Relaxed structures from a DFT study of the reaction Cl* + H* → HCl(g) (recombinative desorption) at the two atoms of one dimer (Si-Cl and Si-H) on otherwise clean Ge(001)-2×1, with its top layer of Si

They can include metastable forms and reference structures, such as a clean host or a free molecule. Learned potentials proposed many of the starting structures, and made any amorphous part.

A slab (ClGe96H33Si16), relaxed in r2SCAN+rVV10 with the first 64 atoms held:
146
Lattice="16.001 0 0 0 16.001 0 0 0 25" pbc="T T F"
H 2 0.829 6
H 6 0.829 6
H 10.001 0.829 6
H 14.001 0.829 6
H 2 3.171 6
H 6 3.171 6
H 10.001 3.171 6
H 14.001 3.171 6
H 2 4.829 6
H 6 4.829 6
H 10.001 4.829 6
H 14.001 4.829 6
H 2 7.171 6
H 6 7.171 6
H 10.001 7.171 6
H 14.001 7.171 6
H 2 8.83 6
H 6 8.83 6
H 10.001 8.83 6
H 14.001 8.83 6
H 2 11.172 6
H 6 11.172 6
H 10.001 11.172 6
H 14.001 11.172 6
H 2 12.83 6
H 6 12.83 6
H 10.001 12.83 6
H 14.001 12.83 6
H 2 15.172 6
H 6 15.172 6
H 10.001 15.172 6
H 14.001 15.172 6
Ge 2 2 7
Ge 6 2 7
Ge 10.001 2 7
Ge 14.001 2 7
Ge 2 6 7
Ge 6 6 7
Ge 10.001 6 7
Ge 14.001 6 7
Ge 2 10.001 7
Ge 6 10.001 7
Ge 10.001 10.001 7
Ge 14.001 10.001 7
Ge 2 14.001 7
Ge 6 14.001 7
Ge 10.001 14.001 7
Ge 14.001 14.001 7
Ge 0 2 8.414
Ge 4 2 8.414
Ge 8.001 2 8.414
Ge 12.001 2 8.414
Ge 0 6 8.414
Ge 4 6 8.414
Ge 8.001 6 8.414
Ge 12.001 6 8.414
Ge 0 10.001 8.414
Ge 4 10.001 8.414
Ge 8.001 10.001 8.414
Ge 12.001 10.001 8.414
Ge 0 14.001 8.414
Ge 4 14.001 8.414
Ge 8.001 14.001 8.414
Ge 12.001 14.001 8.414
Ge 4.015 0 9.828
Ge 7.925 0 9.82
Ge 12.013 0 9.827
Ge 15.925 0 9.82
Ge 4.071 3.998 9.818
Ge 7.987 4 9.828
Ge 12.066 4.002 9.828
Ge 15.983 4 9.826
Ge 4.012 8 9.825
Ge 7.933 8.001 9.816
Ge 12.028 8 9.818
Ge 15.928 8 9.82
Ge 4.071 12.003 9.818
Ge 7.988 12.001 9.828
Ge 12.066 11.998 9.828
Ge 15.983 12.002 9.827
Ge 1.957 0.001 11.121
Ge 9.957 0 11.123
Ge 2.039 4.001 11.119
Ge 10.032 4.009 11.142
Ge 1.959 8 11.124
Ge 9.973 8.001 11.103
Ge 2.039 12.002 11.119
Ge 10.033 11.994 11.143
Ge 6.03 3.991 11.345
Ge 5.972 8 11.341
Ge 6.03 12.009 11.345
Ge 5.968 0 11.356
Ge 13.967 0 11.354
Ge 14.032 4.005 11.356
Ge 13.975 8 11.354
Ge 14.032 11.996 11.356
Ge 2 2.002 12.492
Ge 9.999 1.996 12.503
Ge 2.002 5.998 12.496
Ge 10.039 6.021 12.489
Ge 2.004 10.003 12.494
Ge 10.04 9.98 12.488
Ge 2.002 14.002 12.494
Ge 9.998 14.006 12.506
Ge 6.002 1.999 12.837
Ge 14.005 2 12.831
Ge 5.988 5.995 12.808
Ge 13.997 6.001 12.836
Ge 5.987 10.005 12.809
Ge 13.998 10 12.837
Ge 6.002 14.001 12.837
Ge 14.004 14 12.83
Ge 0.131 1.897 14.139
Ge 3.871 2.102 14.136
Ge 11.879 2.097 14.14
Ge 3.874 5.892 14.139
Ge 8.126 6.031 14.081
Ge 11.863 5.955 14.126
Ge 0.128 6.104 14.136
Ge 0.13 9.896 14.134
Ge 8.126 9.97 14.08
Ge 11.863 10.047 14.126
Ge 3.874 10.107 14.138
Ge 3.873 13.895 14.14
Ge 11.881 13.904 14.142
Ge 0.129 14.103 14.138
Ge 8.128 1.881 14.151
Ge 8.126 14.12 14.155
Si 9.083 3.97 14.84
Si 2.965 7.999 14.849
Si 1.044 11.999 14.85
Si 9.082 12.031 14.842
Si 10.958 0 14.862
Si 1.04 4.002 14.856
Si 2.959 15.998 14.852
Si 8.866 8.001 15.28
Si 11.273 8.001 15.285
Si 11.291 4.023 15.528
Si 11.291 11.978 15.529
Si 0.736 -0.002 15.57
Si 8.736 0 15.597
Si 3.266 3.997 15.573
Si 0.744 8 15.567
Si 3.267 12.001 15.577
H 11.7 8.002 16.714
Cl 8.125 8.001 17.219

A slab (Ge96H32Si16), relaxed in r2SCAN+rVV10 with the first 64 atoms held:
144
Lattice="16.001 0 0 0 16.001 0 0 0 25" pbc="T T F"
H 2 0.829 6
H 6 0.829 6
H 10.001 0.829 6
H 14.001 0.829 6
H 2 3.171 6
H 6 3.171 6
H 10.001 3.171 6
H 14.001 3.171 6
H 2 4.829 6
H 6 4.829 6
H 10.001 4.829 6
H 14.001 4.829 6
H 2 7.171 6
H 6 7.171 6
H 10.001 7.171 6
H 14.001 7.171 6
H 2 8.83 6
H 6 8.83 6
H 10.001 8.83 6
H 14.001 8.83 6
H 2 11.172 6
H 6 11.172 6
H 10.001 11.172 6
H 14.001 11.172 6
H 2 12.83 6
H 6 12.83 6
H 10.001 12.83 6
H 14.001 12.83 6
H 2 15.172 6
H 6 15.172 6
H 10.001 15.172 6
H 14.001 15.172 6
Ge 2 2 7
Ge 6 2 7
Ge 10.001 2 7
Ge 14.001 2 7
Ge 2 6 7
Ge 6 6 7
Ge 10.001 6 7
Ge 14.001 6 7
Ge 2 10.001 7
Ge 6 10.001 7
Ge 10.001 10.001 7
Ge 14.001 10.001 7
Ge 2 14.001 7
Ge 6 14.001 7
Ge 10.001 14.001 7
Ge 14.001 14.001 7
Ge 0 2 8.414
Ge 4 2 8.414
Ge 8.001 2 8.414
Ge 12.001 2 8.414
Ge 0 6 8.414
Ge 4 6 8.414
Ge 8.001 6 8.414
Ge 12.001 6 8.414
Ge 0 10.001 8.414
Ge 4 10.001 8.414
Ge 8.001 10.001 8.414
Ge 12.001 10.001 8.414
Ge 0 14.001 8.414
Ge 4 14.001 8.414
Ge 8.001 14.001 8.414
Ge 12.001 14.001 8.414
Ge 4.015 0 9.829
Ge 7.926 0 9.82
Ge 12.015 0 9.827
Ge 15.927 0 9.818
Ge 4.068 3.998 9.816
Ge 7.983 3.997 9.821
Ge 12.064 4.001 9.827
Ge 15.977 4.001 9.827
Ge 4.014 8 9.827
Ge 7.949 8.001 9.826
Ge 12.027 8.001 9.826
Ge 15.927 8.001 9.821
Ge 4.068 12.003 9.817
Ge 7.983 12.005 9.821
Ge 12.064 11.999 9.828
Ge 15.979 12 9.828
Ge 1.958 -0.001 11.122
Ge 9.959 0 11.121
Ge 2.036 4 11.117
Ge 10.023 3.994 11.131
Ge 1.96 8 11.124
Ge 9.984 8 11.139
Ge 2.037 12.001 11.118
Ge 10.024 12.007 11.132
Ge 6.029 3.986 11.341
Ge 5.981 8 11.34
Ge 6.029 12.014 11.34
Ge 5.97 -0.001 11.357
Ge 13.971 0 11.35
Ge 14.027 4.009 11.361
Ge 13.977 8 11.36
Ge 14.027 11.991 11.362
Ge 2.004 2.002 12.491
Ge 10.001 1.991 12.497
Ge 2.003 5.996 12.494
Ge 10.062 5.993 12.505
Ge 2.003 10.003 12.492
Ge 10.062 10.007 12.505
Ge 2.003 13.999 12.494
Ge 10.002 14.01 12.5
Ge 6.004 1.999 12.839
Ge 14.009 1.999 12.826
Ge 5.983 5.992 12.803
Ge 13.991 6.005 12.849
Ge 5.982 10.008 12.803
Ge 6.005 14.001 12.837
Ge 14.01 14.002 12.825
Ge 13.992 9.996 12.851
Ge 0.133 1.9 14.137
Ge 3.873 2.105 14.138
Ge 11.885 2.095 14.132
Ge 3.874 5.889 14.138
Ge 8.103 5.98 14.119
Ge 0.129 6.106 14.135
Ge 0.131 9.897 14.136
Ge 8.102 10.021 14.118
Ge 3.873 10.111 14.137
Ge 3.875 13.897 14.139
Ge 11.888 13.907 14.134
Ge 0.132 14.101 14.139
Ge 8.132 1.875 14.15
Ge 11.866 5.991 14.171
Ge 11.867 10.011 14.171
Ge 8.131 14.127 14.151
Si 9.123 3.941 14.834
Si 2.971 8 14.845
Si 9.183 8 14.807
Si 9.12 12.06 14.833
Si 2.964 0 14.854
Si 10.963 0 14.85
Si 1.047 4.004 14.851
Si 1.044 11.998 14.857
Si 11.324 4.017 15.532
Si 11.369 8.001 15.483
Si 11.322 11.985 15.531
Si 0.74 0 15.566
Si 8.743 0 15.599
Si 3.271 3.997 15.582
Si 0.753 8.001 15.564
Si 3.271 12.004 15.578

A slab (Ge96H32Si16), relaxed in r2SCAN+rVV10 with the first 64 atoms held:
144
Lattice="16.001 0 0 0 16.001 0 0 0 25" pbc="T T F"
H 2 0.829 6
H 6 0.829 6
H 10.001 0.829 6
H 14.001 0.829 6
H 2 3.171 6
H 6 3.171 6
H 10.001 3.171 6
H 14.001 3.171 6
H 2 4.829 6
H 6 4.829 6
H 10.001 4.829 6
H 14.001 4.829 6
H 2 7.171 6
H 6 7.171 6
H 10.001 7.171 6
H 14.001 7.171 6
H 2 8.83 6
H 6 8.83 6
H 10.001 8.83 6
H 14.001 8.83 6
H 2 11.172 6
H 6 11.172 6
H 10.001 11.172 6
H 14.001 11.172 6
H 2 12.83 6
H 6 12.83 6
H 10.001 12.83 6
H 14.001 12.83 6
H 2 15.172 6
H 6 15.172 6
H 10.001 15.172 6
H 14.001 15.172 6
Ge 2 2 7
Ge 6 2 7
Ge 10.001 2 7
Ge 14.001 2 7
Ge 2 6 7
Ge 6 6 7
Ge 10.001 6 7
Ge 14.001 6 7
Ge 2 10.001 7
Ge 6 10.001 7
Ge 10.001 10.001 7
Ge 14.001 10.001 7
Ge 2 14.001 7
Ge 6 14.001 7
Ge 10.001 14.001 7
Ge 14.001 14.001 7
Ge 0 2 8.414
Ge 4 2 8.414
Ge 8.001 2 8.414
Ge 12.001 2 8.414
Ge 0 6 8.414
Ge 4 6 8.414
Ge 8.001 6 8.414
Ge 12.001 6 8.414
Ge 0 10.001 8.414
Ge 4 10.001 8.414
Ge 8.001 10.001 8.414
Ge 12.001 10.001 8.414
Ge 0 14.001 8.414
Ge 4 14.001 8.414
Ge 8.001 14.001 8.414
Ge 12.001 14.001 8.414
Ge 4.077 0 9.821
Ge 7.988 0 9.826
Ge 12.077 0 9.821
Ge 15.988 0 9.826
Ge 4.013 4 9.826
Ge 7.924 4 9.821
Ge 12.014 4 9.826
Ge 15.924 4 9.821
Ge 4.077 8 9.821
Ge 7.988 8.001 9.826
Ge 12.077 8 9.821
Ge 15.988 8.001 9.826
Ge 4.013 12.001 9.826
Ge 7.924 12.001 9.821
Ge 12.014 12 9.826
Ge 15.925 12.001 9.821
Ge 2.043 0.001 11.121
Ge 10.044 0 11.121
Ge 1.957 4 11.121
Ge 9.958 3.999 11.121
Ge 2.043 8.001 11.121
Ge 10.044 8 11.121
Ge 1.957 12.001 11.121
Ge 9.958 11.999 11.121
Ge 6.036 0 11.354
Ge 14.036 0 11.354
Ge 5.965 4 11.354
Ge 13.966 4 11.354
Ge 6.036 8.001 11.354
Ge 14.036 8.001 11.354
Ge 5.965 12.001 11.354
Ge 13.966 12.001 11.354
Ge 2 2.001 12.496
Ge 10.001 1.999 12.496
Ge 2 6.001 12.493
Ge 10.001 6 12.493
Ge 2 10.001 12.496
Ge 10.001 10 12.496
Ge 2 14.001 12.493
Ge 10.001 14 12.493
Ge 6 2 12.832
Ge 14.001 2 12.833
Ge 6 6 12.833
Ge 14.001 6 12.834
Ge 6 10.001 12.833
Ge 14.001 10.001 12.832
Ge 6 14.001 12.834
Ge 14.001 14.001 12.834
Ge 3.873 1.896 14.139
Ge 11.873 1.897 14.139
Ge 0.128 2.104 14.139
Ge 8.128 2.105 14.139
Ge 0.129 5.896 14.137
Ge 8.13 5.897 14.137
Ge 3.872 6.104 14.137
Ge 11.872 6.105 14.137
Ge 3.873 9.897 14.139
Ge 11.873 9.897 14.139
Ge 0.128 10.104 14.139
Ge 8.128 10.105 14.139
Ge 0.129 13.897 14.137
Ge 8.13 13.898 14.137
Ge 3.871 14.105 14.137
Ge 11.872 14.105 14.137
Si 1.041 0 14.854
Si 9.041 0.001 14.854
Si 2.96 4 14.854
Si 10.96 4.001 14.853
Si 1.041 8 14.854
Si 9.041 8.002 14.853
Si 2.96 12.001 14.853
Si 10.96 12.001 14.853
Si 3.264 0 15.571
Si 11.265 0 15.572
Si 0.736 4 15.572
Si 8.737 4.001 15.571
Si 3.264 8 15.572
Si 11.264 8.001 15.571
Si 0.737 12.001 15.571
Si 8.737 12.002 15.571
